Relaxed point defects in MgCd2Se2S (Cmc21)

Each is one defect in a periodic cell, named by the atoms that it adds and removes. Nearby atoms may have rearranged, and its site needn't be the most stable one. Unless it was free, the lattice is the bulk crystal's, which may come from another functional.

One interstitial Fe atom (Cd24FeMg12S12Se24, net moment 2.2 μB), relaxed in r2SCAN+rVV10 with the lattice free:
73
Lattice="-12.6743 0 0 0 0.0168 13.7785 19.0114 10.9105 -20.6544" pbc="T T T"
Cd 10.638 9.648 -17.364
Cd 14.718 9.648 -17.364
Mg 6.341 9.787 -17.226
S 6.341 9.714 -14.779
Se 10.629 9.681 -14.709
Se 14.727 9.681 -14.709
Cd 4.283 8.522 -13.886
Cd 8.399 8.522 -13.886
Mg 12.678 8.425 -13.803
S 12.678 8.416 -11.361
Se 4.295 8.529 -11.236
Se 8.387 8.529 -11.236
Cd 4.282 5.997 -10.473
Cd 8.399 5.997 -10.473
Cd 10.646 9.655 -10.461
Cd 14.71 9.655 -10.461
Mg 0.004 6.147 -10.448
Mg 6.341 9.779 -10.33
S 0.004 6.221 -8.017
S 6.341 9.783 -7.89
Se 4.33 6.024 -7.812
Se 8.352 6.024 -7.812
Se 10.643 9.668 -7.808
Se 14.713 9.668 -7.808
Cd 4.298 8.547 -7.016
Cd 8.384 8.547 -7.016
Mg 6.341 4.752 -6.882
Cd -2.139 4.968 -6.86
Cd 2.147 4.968 -6.86
Mg 12.678 8.4 -6.905
S 12.678 8.402 -4.458
S 6.341 4.759 -4.438
Se 4.304 8.542 -4.365
Se 8.378 8.542 -4.365
Se -2.068 4.913 -4.24
Se 2.075 4.913 -4.24
Cd -2.027 2.354 -3.575
Cd 2.034 2.354 -3.575
Mg -6.333 2.524 -3.456
Cd 4.347 6.043 -3.52
Cd 8.335 6.043 -3.52
Mg 0.004 6.187 -3.432
S -6.333 2.52 -1.007
S 0.004 6.197 -0.99
Se -2.034 2.365 -0.926
Se 2.041 2.365 -0.926
Se 4.321 6.021 -0.883
Se 8.36 6.021 -0.883
Cd -2.033 4.9 -0.185
Cd 2.04 4.9 -0.185
Cd -8.367 1.26 -0.133
Cd -4.3 1.26 -0.133
Mg 0.004 1.091 -0.044
Mg 6.341 4.737 0.024
S 0.004 1.085 2.394
Se -8.368 1.265 2.521
Se -4.299 1.265 2.521
S 6.341 4.768 2.469
Se -2.045 4.894 2.466
Se 2.052 4.894 2.466
Cd -2.011 2.375 3.243
Cd 2.018 2.375 3.243
Mg -6.333 2.532 3.437
Fe 0.004 3.97 5.832
Se -1.94 2.34 5.907
Se 1.948 2.34 5.907
S -6.333 2.539 5.89
Cd -8.381 1.288 6.752
Cd -4.286 1.288 6.752
Mg 0.004 0.997 6.903
S 0.004 1.104 9.341
Se -8.375 1.275 9.398
Se -4.292 1.275 9.398
